Relaxed structures: Pm-3m Ni3Si(110) on Cmc21 Sr2Nb2O7(010)

4 cells of Ni3Si(110) on 3 of Sr2Nb2O7(010), with [001] along [10-1]; the film is strained by +1.2% and −0.8% in the plane and +0.0% along its normal. The learned potential PET-MAD placed the film on the substrate, for up to three pairs of terminations. DFT then relaxed up to 6 Å on each side of the interface, with the rest of the substrate held and the rest of the film rigid, and the same atoms of each slab alone.

The interface (24 Nb, 60 Ni, 84 O, 20 Si and 24 Sr atoms), relaxed in r2SCAN+rVV10:
212
Lattice="3.9609 5.7132 0 -7.9218 5.7132 0 0 0 50.4" pbc="T T F"
O 0.003 1.044 6.682
O -3.958 6.757 6.682
O 0.003 6.757 6.682
O -3.958 3.892 7.06
O 0.003 3.892 7.06
O -3.958 9.605 7.06
Sr -1.979 2.408 7.371
Sr -5.94 8.121 7.371
Sr -1.979 8.121 7.371
Nb -3.956 5.456 7.954
Nb 0.005 5.456 7.954
Nb -3.956 11.169 7.954
O -5.94 5.666 8.336
O -1.979 5.666 8.336
O 1.982 5.666 8.336
O 0.002 1.749 9.363
O -3.959 7.462 9.363
O 0.002 7.462 9.363
O -3.959 4.607 9.908
O 0.002 4.607 9.908
O -3.959 10.32 9.908
Nb -3.949 2.877 10.818
Nb 0.012 2.877 10.818
Nb -3.949 8.59 10.818
Sr -5.936 5.734 10.97
Sr -1.975 5.734 10.97
Sr 1.986 5.734 10.97
O -1.979 2.993 11.053
O 1.982 2.993 11.053
O -1.979 8.706 11.053
O 0 1.424 12.159
O -3.961 7.137 12.159
O 0 7.137 12.159
O -3.961 4.28 12.575
O 0 4.28 12.575
O -3.961 9.994 12.575
Sr -1.98 2.875 13.745
Sr 1.981 2.875 13.745
O -5.941 5.855 13.67
O -1.98 5.855 13.67
O 1.981 5.855 13.67
Sr -1.98 8.588 13.745
Nb 0 0.006 13.921
Nb -3.961 5.72 13.921
Nb 0 5.72 13.921
O 0 1.74 14.839
O -3.961 7.453 14.839
O 0 7.453 14.839
O -3.961 4.558 15.342
O 0 4.558 15.342
O -3.961 10.271 15.342
O -1.98 2.883 16.394
O 1.981 2.883 16.394
O -1.98 8.596 16.394
Nb 0 2.689 16.697
Nb -3.961 8.402 16.697
Nb 0 8.402 16.697
O 0 1.18 17.708
O -3.961 6.893 17.708
O 0 6.893 17.708
Sr -5.941 5.352 17.865
Sr -1.98 5.352 17.865
Sr 1.981 5.352 17.865
O -3.961 3.9 18.11
O 0 3.899 18.11
O -3.961 9.613 18.11
O -5.941 6.756 19.951
O -1.981 6.756 19.951
O 1.981 6.756 19.951
Sr 0 2.495 20.196
Sr -3.961 8.209 20.196
Sr 0 8.209 20.196
O -1.98 4.036 20.352
O 1.981 4.036 20.352
O -1.98 9.749 20.352
Nb -5.941 5.546 21.364
Nb -1.98 5.546 21.364
Nb 1.981 5.546 21.364
O 0 0.026 21.666
O -3.961 5.739 21.666
O 0 5.739 21.666
O -1.981 1.701 22.719
O -5.941 7.414 22.719
O -1.981 7.414 22.719
O -5.941 4.597 23.221
O -1.98 4.597 23.221
O 1.981 4.597 23.221
Nb -1.98 2.863 24.139
Nb 1.981 2.863 24.139
Nb -1.98 8.576 24.139
Sr 0 0.018 24.316
Sr -3.961 5.731 24.316
Sr 0 5.731 24.316
O -3.961 2.999 24.39
O 0 2.998 24.39
O -3.961 8.712 24.39
O -5.941 7.137 25.485
O -1.98 7.137 25.485
O 1.981 7.137 25.485
O -1.98 4.28 25.901
O 1.981 4.28 25.901
O -1.98 9.994 25.901
O -0.014 0.174 27.023
O 0.013 5.845 27.038
Sr -3.951 2.97 27.064
Sr -0.003 2.99 27.126
Nb -5.963 5.815 27.146
Nb 1.981 5.812 27.136
Sr -3.957 8.681 27.108
O -3.963 5.832 27.168
Nb -1.957 5.824 27.161
O -1.918 7.486 28.185
O -1.985 1.749 28.26
O -6.011 7.422 28.28
O 2.011 4.544 28.62
O -6.106 4.593 28.614
O -1.865 4.626 28.675
O -3.984 3.221 29.64
O -3.936 8.336 29.663
O -0.001 2.895 29.849
Nb -2.038 2.89 30.034
Nb -5.865 8.649 30.048
Nb -1.973 8.648 30.008
Sr 0.024 0.185 30.233
Sr -3.915 5.765 30.174
Sr -0.016 5.474 30.377
O -1.708 7.091 31.001
O 1.688 7.071 31.047
O 2.328 4.333 31.226
O -2.308 10.031 31.197
O -5.895 7.162 31.275
O -2.067 4.248 31.385
Ni -1.132 7.673 32.809
Ni 1.014 2.143 32.912
Ni -1.06 3.515 32.932
Ni -5.002 6.439 32.935
Ni 1.152 6.636 32.899
Ni -2.869 9.397 32.903
Ni 2.856 4.893 32.963
Ni -2.932 5.03 32.962
Si -3.031 7.141 34.036
Si -0.916 1.429 34.081
Si -4.92 4.321 34.053
Si 0.929 4.255 34.063
Ni -0.874 5.657 34.105
Ni -3.097 2.924 34.167
Ni -6.995 5.741 34.151
Ni -4.897 8.544 34.166
Ni -1.063 7.799 35.233
Ni 1.006 2.179 35.304
Ni -1.028 3.525 35.304
Ni 2.936 4.976 35.31
Ni -2.929 5.069 35.319
Ni -4.969 6.394 35.312
Ni 1.034 6.475 35.271
Ni -2.944 9.311 35.284
Ni -0.963 1.41 36.526
Si -2.981 2.848 36.532
Ni -4.916 4.251 36.49
Ni 0.952 4.312 36.506
Si -6.937 5.704 36.529
Si -0.983 5.729 36.515
Ni -3.007 7.176 36.525
Si -4.95 8.581 36.54
Ni 0.999 2.156 37.733
Ni -1.004 3.57 37.732
Ni -2.967 5.009 37.737
Ni 2.96 4.99 37.74
Ni -4.967 6.413 37.734
Ni 0.989 6.438 37.726
Ni -0.993 7.847 37.716
Ni -2.963 9.303 37.732
Si -0.993 1.431 38.953
Ni -2.974 2.859 38.953
Si -4.954 4.288 38.953
Si 0.987 4.288 38.953
Ni -6.934 5.716 38.953
Ni -0.993 5.716 38.953
Si -2.974 7.144 38.953
Ni -4.954 8.572 38.953
Ni 0.992 2.143 40.172
Ni -0.997 3.575 40.17
Ni -2.969 4.999 40.172
Ni 2.972 4.999 40.172
Ni -4.958 6.432 40.17
Ni 0.983 6.432 40.17
Ni -0.989 7.856 40.172
Ni -2.978 9.288 40.17
Ni -0.994 1.431 41.341
Ni -4.954 4.288 41.341
Ni 0.987 4.288 41.341
Ni -2.974 7.145 41.341
Si -2.972 2.86 41.393
Si -6.933 5.717 41.393
Si -0.991 5.717 41.393
Si -4.952 8.573 41.393
Ni 0.977 2.152 42.65
Ni -0.988 3.57 42.647
Ni -2.984 5.009 42.65
Ni 2.957 5.009 42.65
Ni -4.949 6.426 42.647
Ni 0.993 6.426 42.647
Ni -1.003 7.865 42.65
Ni -2.968 9.283 42.647
Si -0.995 1.433 43.654
Ni -2.976 2.861 43.748
Si -4.956 4.29 43.654
Si 0.985 4.29 43.654
Ni -6.937 5.717 43.748
Ni -0.995 5.717 43.748
Si -2.976 7.146 43.654
Ni -4.956 8.574 43.748

The strained slab of Pm-3m Ni3Si(110) alone (60 Ni and 20 Si atoms), relaxed in r2SCAN+rVV10:
80
Lattice="3.9609 5.7132 0 -7.9218 5.7132 0 0 0 24" pbc="T T F"
Ni 0.964 2.155 6.596
Ni -0.971 3.572 6.596
Ni -2.997 5.012 6.596
Ni 2.944 5.012 6.596
Ni -4.932 6.428 6.596
Ni 1.009 6.428 6.596
Ni -1.017 7.869 6.596
Ni -2.952 9.285 6.596
Si -0.994 1.435 7.659
Ni -2.975 2.863 7.728
Si -4.955 4.292 7.659
Si 0.987 4.292 7.659
Ni -6.936 5.72 7.728
Ni -0.994 5.72 7.728
Si -2.974 7.148 7.659
Ni -4.955 8.576 7.728
Ni 0.99 2.147 8.955
Ni -0.997 3.578 8.954
Ni -2.971 5.004 8.955
Ni 2.971 5.004 8.955
Ni -4.958 6.435 8.954
Ni 0.983 6.435 8.954
Ni -0.99 7.86 8.955
Ni -2.978 9.292 8.954
Ni -0.994 1.434 10.142
Ni -4.955 4.291 10.142
Ni 0.987 4.291 10.142
Ni -2.974 7.147 10.142
Si -2.974 2.863 10.158
Si -6.935 5.719 10.158
Si -0.994 5.719 10.158
Si -4.955 8.576 10.158
Ni 0.988 2.148 11.376
Ni -0.996 3.578 11.375
Ni -2.973 5.005 11.376
Ni 2.968 5.005 11.376
Ni -4.957 6.434 11.375
Ni 0.985 6.434 11.375
Ni -0.993 7.861 11.376
Ni -2.976 9.291 11.375
Si -0.994 1.434 12.591
Ni -2.974 2.862 12.591
Si -4.955 4.291 12.591
Si 0.987 4.291 12.591
Ni -6.935 5.719 12.591
Ni -0.994 5.719 12.591
Si -2.974 7.147 12.591
Ni -4.955 8.575 12.591
Ni 0.991 2.145 13.81
Ni -0.998 3.578 13.808
Ni -2.97 5.002 13.81
Ni 2.972 5.002 13.81
Ni -4.959 6.435 13.808
Ni 0.982 6.435 13.808
Ni -0.989 7.859 13.81
Ni -2.978 9.291 13.808
Ni -0.994 1.435 14.979
Si -2.972 2.863 15.031
Ni -4.955 4.291 14.979
Ni 0.986 4.291 14.979
Si -6.933 5.72 15.031
Si -0.992 5.72 15.031
Ni -2.975 7.148 14.979
Si -4.953 8.576 15.031
Ni 0.976 2.155 16.288
Ni -0.989 3.573 16.285
Ni -2.985 5.012 16.288
Ni 2.957 5.012 16.288
Ni -4.949 6.429 16.285
Ni 0.992 6.429 16.285
Ni -1.004 7.869 16.288
Ni -2.969 9.286 16.285
Si -0.996 1.436 17.292
Si -4.957 4.293 17.292
Si 0.984 4.293 17.292
Si -2.977 7.149 17.292
Ni -2.977 2.864 17.386
Ni -6.938 5.72 17.386
Ni -0.996 5.72 17.386
Ni -4.957 8.577 17.386

The interface (24 Nb, 60 Ni, 84 O, 20 Si and 24 Sr atoms), relaxed in r2SCAN+rVV10:
212
Lattice="3.9609 5.7132 0 -7.9218 5.7132 0 0 0 51.2" pbc="T T F"
O 0.003 1.044 6.548
O -3.958 6.757 6.548
O 0.003 6.757 6.548
O -3.958 3.892 6.926
O 0.003 3.892 6.926
O -3.958 9.605 6.926
Sr -1.979 2.408 7.237
Sr -5.94 8.121 7.237
Sr -1.979 8.121 7.237
Nb -3.956 5.456 7.82
Nb 0.005 5.456 7.82
Nb -3.956 11.169 7.82
O -5.94 5.666 8.201
O -1.979 5.666 8.201
O 1.982 5.666 8.201
O 0.002 1.749 9.228
O -3.959 7.462 9.228
O 0.002 7.462 9.228
O -3.959 4.607 9.773
O 0.002 4.607 9.773
O -3.959 10.32 9.773
Nb -3.949 2.877 10.684
Nb 0.012 2.877 10.684
Nb -3.949 8.59 10.684
Sr -5.936 5.734 10.836
Sr -1.975 5.734 10.836
Sr 1.986 5.734 10.836
O -1.979 2.993 10.918
O 1.982 2.993 10.918
O -1.979 8.706 10.918
O 0 1.424 12.025
O -3.961 7.137 12.025
O 0 7.137 12.025
O -3.961 4.28 12.441
O 0 4.28 12.441
O -3.961 9.994 12.441
O -5.941 5.855 13.536
O -1.98 5.855 13.536
O 1.981 5.855 13.536
Sr -1.98 2.875 13.61
Sr 1.981 2.875 13.61
Sr -1.98 8.588 13.61
Nb 0 0.006 13.787
Nb -3.961 5.72 13.787
Nb 0 5.72 13.787
O 0 1.74 14.705
O -3.961 7.453 14.705
O 0 7.453 14.705
O -3.961 4.558 15.207
O 0 4.558 15.207
O -3.961 10.271 15.207
O -1.98 2.883 16.26
O 1.981 2.883 16.26
O -1.98 8.596 16.26
Nb 0 2.689 16.562
Nb -3.961 8.402 16.562
Nb 0 8.402 16.562
O 0 1.18 17.574
O -3.961 6.893 17.574
O 0 6.893 17.574
Sr -5.941 5.352 17.73
Sr -1.98 5.352 17.73
Sr 1.981 5.352 17.73
O -3.961 3.9 17.976
O 0 3.899 17.976
O -3.961 9.613 17.976
O -5.941 6.756 19.816
O -1.981 6.756 19.816
O 1.981 6.756 19.816
Sr 0 2.495 20.062
Sr -3.961 8.209 20.062
Sr 0 8.209 20.062
O -1.98 4.036 20.218
O 1.981 4.036 20.218
O -1.98 9.749 20.218
Nb -5.941 5.546 21.23
Nb -1.98 5.546 21.23
Nb 1.981 5.546 21.23
O 0 0.026 21.532
O -3.961 5.739 21.532
O 0 5.739 21.532
O -1.981 1.701 22.584
O -5.941 7.414 22.584
O -1.981 7.414 22.584
O -5.941 4.597 23.087
O -1.98 4.597 23.087
O 1.981 4.597 23.087
Nb -1.98 2.863 24.005
Nb 1.981 2.863 24.005
Nb -1.98 8.576 24.005
Sr 0 0.018 24.182
Sr -3.961 5.731 24.182
Sr 0 5.731 24.182
O -3.961 2.999 24.256
O 0 2.998 24.256
O -3.961 8.712 24.256
O -5.941 7.137 25.351
O -1.98 7.137 25.351
O 1.981 7.137 25.351
O -1.98 4.28 25.767
O 1.981 4.28 25.767
O -1.98 9.994 25.767
O -0.011 0.209 26.8
Sr -3.941 2.897 26.931
Sr -0.015 2.92 26.945
O 0.022 5.836 26.871
O -3.979 5.855 26.913
Sr -3.96 8.597 26.985
Nb -5.959 5.746 27.062
Nb 1.987 5.747 27.075
Nb -1.972 5.755 27.108
O -1.952 1.748 28.05
O -1.934 7.461 28.044
O -6.004 7.429 28.096
O 2.162 4.539 28.499
O -6.172 4.552 28.466
O -1.973 4.553 28.485
O -3.983 3.057 29.533
O -3.948 8.303 29.624
O 0.006 2.979 29.659
Nb -2.028 2.791 29.882
Nb -5.955 8.455 29.913
Nb -1.961 8.474 29.925
Sr -4.011 11.258 30.223
O 1.904 6.937 30.78
Sr -3.997 5.602 30.923
O -6.14 6.99 31.039
O -1.801 6.977 31.025
O -2.084 9.871 31.092
O 2.265 4.03 31.242
O -2.044 4.093 31.234
Sr 0.127 5.382 31.487
Ni -2.064 7.577 32.847
Ni -6.413 6.603 32.897
Ni -4.659 9.414 32.857
Ni -2.435 3.704 33.009
Ni -2.292 9.887 33.896
Si 3.694 5.617 34.025
Ni -4.24 7.097 33.978
Ni 1.73 7.088 33.995
Si -0.276 8.448 34.034
Si 1.648 2.794 34.112
Ni -0.299 4.138 34.144
Si -2.265 5.676 34.087
Ni -4.199 4.854 35.027
Ni -0.238 1.969 35.119
Ni 1.715 4.938 35.115
Ni -0.285 6.354 35.082
Ni -6.171 6.288 35.211
Ni -2.272 7.797 35.209
Ni -4.238 9.205 35.191
Ni -2.234 3.423 35.298
Ni 1.691 2.774 36.423
Ni -2.265 5.624 36.408
Ni 3.68 5.616 36.427
Si -4.239 7.044 36.409
Si 1.696 7.034 36.405
Ni -0.294 8.481 36.425
Si -2.251 9.913 36.374
Si -0.275 4.197 36.467
Ni -0.301 2.058 37.614
Ni -4.264 4.921 37.587
Ni 1.711 4.902 37.631
Ni -6.229 6.342 37.633
Ni -0.265 6.325 37.59
Ni -4.225 9.177 37.618
Ni -2.28 3.49 37.666
Ni -2.254 7.753 37.653
Si 1.7 2.762 38.852
Ni -0.281 4.191 38.852
Si -2.261 5.619 38.852
Si 3.68 5.619 38.852
Ni -4.242 7.047 38.852
Ni 1.7 7.047 38.852
Si -0.281 8.476 38.852
Ni -2.261 9.904 38.852
Ni -2.276 3.488 40.038
Ni -6.237 6.345 40.038
Ni -0.296 6.344 40.038
Ni -4.257 9.201 40.038
Ni -0.299 2.062 40.094
Ni -4.26 4.919 40.094
Ni 1.681 4.919 40.094
Ni -2.28 7.775 40.094
Ni 1.691 2.768 41.267
Si -0.272 4.185 41.291
Ni -2.27 5.625 41.267
Ni 3.671 5.625 41.267
Si -4.233 7.041 41.291
Si 1.709 7.041 41.291
Ni -0.29 8.482 41.267
Si -2.252 9.898 41.291
Ni -2.201 3.434 42.427
Ni -6.162 6.291 42.427
Ni -0.221 6.291 42.427
Ni -4.182 9.147 42.427
Ni -0.239 2.014 42.605
Ni -4.2 4.871 42.605
Ni 1.741 4.871 42.605
Ni -2.22 7.727 42.605
Si 1.658 2.79 43.622
Si -2.303 5.647 43.622
Si 3.639 5.647 43.622
Si -0.322 8.503 43.622
Ni -0.307 4.21 43.721
Ni -4.268 7.066 43.721
Ni 1.674 7.066 43.721
Ni -2.287 9.923 43.721
Ni -2.599 3.733 44.699
Ni -6.56 6.59 44.699
Ni -0.619 6.59 44.699
Ni -4.579 9.446 44.699

The strained slab of Pm-3m Ni3Si(110) alone (60 Ni and 20 Si atoms), relaxed in r2SCAN+rVV10:
80
Lattice="3.9609 5.7132 0 -7.9218 5.7132 0 0 0 25.6" pbc="T T F"
Ni -2.23 7.743 6.917
Ni -4.358 9.245 6.9
Ni -2.63 3.751 7.037
Ni -6.58 6.601 7.024
Ni -2.26 9.952 7.949
Si 1.683 2.851 8.02
Ni -0.34 4.169 7.972
Si 3.603 5.574 8.017
Si -2.265 5.714 8.009
Ni -4.293 7.021 7.967
Ni 1.694 7.098 7.95
Si -0.358 8.434 8.029
Ni -0.206 1.972 9.014
Ni -4.167 4.838 9.043
Ni 1.673 4.919 9.095
Ni -0.307 6.348 9.066
Ni -2.308 7.784 9.249
Ni -4.243 9.191 9.209
Ni -2.184 3.4 9.274
Ni -6.153 6.264 9.274
Ni 1.682 2.762 10.391
Si -0.274 4.186 10.387
Ni -2.259 5.603 10.389
Ni 3.659 5.624 10.401
Si -4.247 7.03 10.415
Si 1.699 7.03 10.379
Ni -0.28 8.469 10.402
Si -2.253 9.903 10.408
Ni -0.315 2.066 11.568
Ni -2.285 3.486 11.647
Ni -4.267 4.918 11.575
Ni 1.702 4.888 11.616
Ni -6.252 6.344 11.644
Ni -0.262 6.309 11.571
Ni -4.232 9.17 11.608
Ni -2.246 7.737 11.652
Si 1.697 2.753 12.836
Ni -0.284 4.181 12.836
Si -2.264 5.61 12.836
Si 3.677 5.61 12.836
Ni -4.245 7.038 12.836
Ni 1.697 7.038 12.836
Si -0.284 8.466 12.836
Ni -2.264 9.895 12.836
Ni -2.279 3.479 14.022
Ni -6.24 6.335 14.022
Ni -0.299 6.335 14.022
Ni -4.26 9.192 14.022
Ni -0.302 2.053 14.078
Ni -4.263 4.91 14.078
Ni 1.678 4.91 14.078
Ni -2.283 7.766 14.078
Ni 1.688 2.759 15.251
Si -0.275 4.176 15.275
Ni -2.273 5.616 15.251
Ni 3.668 5.616 15.251
Si -4.236 7.032 15.275
Si 1.706 7.032 15.275
Ni -0.292 8.473 15.251
Si -2.255 9.889 15.275
Ni -2.204 3.425 16.411
Ni -6.165 6.281 16.411
Ni -0.224 6.281 16.411
Ni -4.184 9.138 16.411
Ni -0.242 2.005 16.589
Ni -4.203 4.862 16.589
Ni 1.738 4.862 16.589
Ni -2.223 7.718 16.589
Si 1.656 2.781 17.606
Si -2.305 5.638 17.606
Si 3.636 5.637 17.606
Si -0.325 8.494 17.606
Ni -0.309 4.201 17.705
Ni -4.271 7.057 17.705
Ni 1.671 7.057 17.705
Ni -2.29 9.914 17.705
Ni -2.602 3.724 18.683
Ni -6.563 6.58 18.683
Ni -0.621 6.58 18.683
Ni -4.582 9.437 18.683

The interface (24 Nb, 60 Ni, 84 O, 20 Si and 24 Sr atoms), relaxed in r2SCAN+rVV10:
212
Lattice="3.9609 5.7132 0 -7.9218 5.7132 0 0 0 51.2" pbc="T T F"
O 0.003 1.044 6.84
O -3.958 6.757 6.84
O 0.003 6.757 6.84
O -3.958 3.892 7.218
O 0.003 3.892 7.218
O -3.958 9.605 7.218
Sr -1.979 2.408 7.529
Sr -5.94 8.121 7.529
Sr -1.979 8.121 7.529
Nb -3.956 5.456 8.112
Nb 0.005 5.456 8.112
Nb -3.956 11.169 8.112
O -5.94 5.666 8.494
O -1.979 5.666 8.494
O 1.982 5.666 8.494
O 0.002 1.749 9.521
O -3.959 7.462 9.521
O 0.002 7.462 9.521
O -3.959 4.607 10.066
O 0.002 4.607 10.066
O -3.959 10.32 10.066
Nb -3.949 2.877 10.976
Nb 0.012 2.877 10.976
Nb -3.949 8.59 10.976
Sr -5.936 5.734 11.128
Sr -1.975 5.734 11.128
Sr 1.986 5.734 11.128
O -1.979 2.993 11.211
O 1.982 2.993 11.211
O -1.979 8.706 11.211
O 0 1.424 12.317
O -3.961 7.137 12.317
O 0 7.137 12.317
O -3.961 4.28 12.733
O 0 4.28 12.733
O -3.961 9.994 12.733
O -5.941 5.855 13.828
O -1.98 5.855 13.828
O 1.981 5.855 13.828
Sr -1.98 2.875 13.903
Sr 1.981 2.875 13.903
Sr -1.98 8.588 13.903
Nb 0 0.006 14.079
Nb -3.961 5.72 14.079
Nb 0 5.72 14.079
O 0 1.74 14.997
O -3.961 7.453 14.997
O 0 7.453 14.997
O -3.961 4.558 15.5
O 0 4.558 15.5
O -3.961 10.271 15.5
O -1.98 2.883 16.553
O 1.981 2.883 16.553
O -1.98 8.596 16.553
Nb 0 2.689 16.855
Nb -3.961 8.402 16.855
Nb 0 8.402 16.855
O 0 1.18 17.866
O -3.961 6.893 17.866
O 0 6.893 17.866
Sr -5.941 5.352 18.023
Sr -1.98 5.352 18.023
Sr 1.981 5.352 18.023
O -3.961 3.9 18.268
O 0 3.899 18.268
O -3.961 9.613 18.268
O -5.941 6.756 20.109
O -1.981 6.756 20.109
O 1.981 6.756 20.109
Sr 0 2.495 20.354
Sr -3.961 8.209 20.354
Sr 0 8.209 20.354
O -1.98 4.036 20.511
O 1.981 4.036 20.511
O -1.98 9.749 20.511
Nb -5.941 5.546 21.522
Nb -1.98 5.546 21.522
Nb 1.981 5.546 21.522
O 0 0.026 21.824
O -3.961 5.739 21.824
O 0 5.739 21.824
O -1.981 1.701 22.877
O -5.941 7.414 22.877
O -1.981 7.414 22.877
O -5.941 4.597 23.38
O -1.98 4.597 23.38
O 1.981 4.597 23.38
Nb -1.98 2.863 24.297
Nb 1.981 2.863 24.297
Nb -1.98 8.576 24.297
Sr 0 0.018 24.474
O -3.961 2.999 24.549
O 0 2.998 24.549
Sr -3.961 5.731 24.474
Sr 0 5.731 24.474
O -3.961 8.712 24.549
O -5.941 7.137 25.644
O -1.98 7.137 25.644
O 1.981 7.137 25.644
O -1.98 4.28 26.06
O 1.981 4.28 26.06
O -1.98 9.994 26.06
O -0.005 0.126 27.166
Sr -3.941 2.92 27.235
Sr -0.037 2.91 27.195
O 0.007 5.843 27.161
O -3.965 5.859 27.152
Sr -3.944 8.609 27.195
Nb -5.94 5.749 27.357
Nb -1.981 5.769 27.375
Nb 1.977 5.756 27.392
O -1.978 1.764 28.33
O -5.951 7.529 28.259
O -1.971 7.503 28.298
O -5.952 4.63 28.83
O -1.983 4.595 28.794
O 1.979 4.693 28.941
O 0.025 2.936 29.837
O -3.995 8.626 29.832
O -3.958 2.929 29.909
Nb -5.96 8.341 30.102
Nb -1.972 2.758 30.206
Nb -1.988 8.449 30.181
Sr -4.028 11.054 30.788
Sr 0.049 5.452 30.882
O -5.991 6.772 30.925
O -1.972 6.873 31.049
Sr -3.96 5.381 31.059
O 2.006 6.949 31.24
O -1.902 4.085 31.424
O -2.078 9.71 31.543
O 2.018 3.718 31.771
Ni -1.944 1.741 33.448
Si 1.983 3.36 33.477
Ni -5.933 4.569 33.452
Ni -3.918 7.509 33.686
Si 0.03 0.372 33.839
Si -3.941 3.192 33.813
Ni -0.081 4.702 33.773
Si -1.972 6.13 33.794
Ni 0.073 2.514 34.667
Ni -3.935 5.322 34.683
Ni -5.908 6.808 34.683
Ni 0.016 6.843 34.736
Ni -4.002 9.654 34.696
Ni -1.987 3.866 34.8
Ni 1.972 5.361 34.755
Ni -1.979 8.238 34.82
Si -1.945 1.786 35.917
Si -5.94 4.688 35.887
Ni 1.994 3.213 35.979
Si -3.953 7.499 36.031
Ni 0.014 0.366 36.082
Ni -3.97 3.23 36.103
Si 0.022 4.634 36.08
Ni -1.957 6.049 36.05
Ni 0.001 2.519 37.196
Ni 2.005 5.34 37.231
Ni -3.964 5.385 37.196
Ni -5.93 6.805 37.209
Ni 0.037 6.772 37.208
Ni -3.927 9.621 37.191
Ni -1.98 3.935 37.251
Ni -1.967 8.187 37.255
Ni -1.96 1.78 38.416
Si 1.997 3.218 38.419
Ni -5.928 4.646 38.403
Si 0.019 0.356 38.481
Si -3.949 3.215 38.482
Ni 0.012 4.644 38.459
Si -1.97 6.074 38.465
Ni -3.957 7.502 38.454
Ni 0.013 2.501 39.661
Ni -1.967 3.929 39.661
Ni -3.948 5.358 39.661
Ni 1.994 5.358 39.661
Ni -5.928 6.786 39.661
Ni 0.013 6.786 39.661
Ni -1.967 8.214 39.661
Ni -3.948 9.643 39.661
Ni 0.014 0.359 40.878
Si -1.966 1.788 40.878
Ni -3.947 3.215 40.878
Ni 1.994 3.215 40.878
Si -5.927 4.645 40.878
Si 0.015 4.645 40.878
Ni -1.967 6.072 40.878
Si -3.946 7.501 40.878
Ni 0.011 2.502 42.068
Ni -1.968 3.932 42.07
Ni -3.95 5.359 42.068
Ni 1.992 5.359 42.068
Ni -5.929 6.788 42.07
Ni 0.012 6.788 42.07
Ni -1.969 8.216 42.068
Ni -3.949 9.645 42.07
Ni -1.968 1.788 43.287
Ni -5.928 4.645 43.287
Ni 0.013 4.645 43.287
Ni -3.948 7.502 43.287
Si 0.017 0.36 43.371
Si -3.944 3.217 43.371
Si 1.997 3.217 43.371
Si -1.964 6.073 43.371
Ni 0.045 2.49 44.423
Ni -1.995 3.942 44.427
Ni -3.917 5.346 44.423
Ni 2.025 5.346 44.423
Ni -5.956 6.799 44.427
Ni -0.015 6.799 44.427
Ni -1.936 8.203 44.423
Ni -3.975 9.655 44.427

The strained slab of Pm-3m Ni3Si(110) alone (60 Ni and 20 Si atoms), relaxed in r2SCAN+rVV10:
80
Lattice="3.9609 5.7132 0 -7.9218 5.7132 0 0 0 24" pbc="T T F"
Ni -1.97 1.799 6.589
Ni -5.931 4.656 6.589
Ni 0.01 4.655 6.589
Ni -3.951 7.512 6.589
Si 0.01 0.371 6.708
Si -3.951 3.228 6.708
Si 1.991 3.227 6.708
Si -1.97 6.084 6.708
Ni 0.016 2.509 7.693
Ni -1.977 3.946 7.692
Ni -3.945 5.365 7.693
Ni 1.997 5.365 7.693
Ni -5.938 6.803 7.692
Ni 0.004 6.803 7.692
Ni -1.964 8.222 7.693
Ni -3.957 9.659 7.692
Ni 0.01 0.37 9.011
Si -1.97 1.799 8.957
Ni -3.951 3.227 9.011
Ni 1.991 3.227 9.011
Si -5.931 4.656 8.957
Si 0.011 4.656 8.957
Ni -1.97 6.084 9.011
Si -3.95 7.512 8.957
Ni 0.006 2.515 10.177
Ni -1.966 3.938 10.177
Ni -3.955 5.372 10.177
Ni 1.987 5.372 10.177
Ni -5.927 6.795 10.177
Ni 0.015 6.795 10.177
Ni -1.974 8.229 10.177
Ni -3.946 9.652 10.177
Si 0.011 0.37 11.425
Ni -1.97 1.799 11.395
Si -3.95 3.227 11.425
Si 1.991 3.227 11.425
Ni -5.931 4.655 11.395
Ni 0.01 4.655 11.395
Si -1.97 6.084 11.425
Ni -3.951 7.512 11.395
Ni 0.01 2.513 12.62
Ni -1.97 3.941 12.62
Ni -3.951 5.369 12.62
Ni 1.991 5.369 12.62
Ni -5.931 6.798 12.62
Ni 0.01 6.797 12.62
Ni -1.97 8.226 12.62
Ni -3.951 9.654 12.62
Ni 0.01 0.37 13.837
Si -1.969 1.8 13.837
Ni -3.95 3.227 13.837
Ni 1.991 3.227 13.837
Si -5.93 4.656 13.837
Si 0.012 4.656 13.837
Ni -1.97 6.083 13.837
Si -3.949 7.513 13.837
Ni 0.008 2.514 15.027
Ni -1.971 3.943 15.028
Ni -3.953 5.371 15.027
Ni 1.988 5.371 15.027
Ni -5.932 6.8 15.028
Ni 0.009 6.8 15.028
Ni -1.973 8.227 15.027
Ni -3.952 9.657 15.028
Ni -1.971 1.8 16.246
Ni -5.932 4.657 16.246
Ni 0.01 4.657 16.246
Ni -3.951 7.513 16.246
Si 0.013 0.372 16.33
Si -3.948 3.228 16.33
Si 1.994 3.228 16.33
Si -1.967 6.085 16.33
Ni 0.041 2.501 17.382
Ni -1.998 3.954 17.386
Ni -3.92 5.358 17.382
Ni 2.022 5.358 17.382
Ni -5.959 6.81 17.386
Ni -0.018 6.81 17.386
Ni -1.939 8.214 17.382
Ni -3.979 9.667 17.386
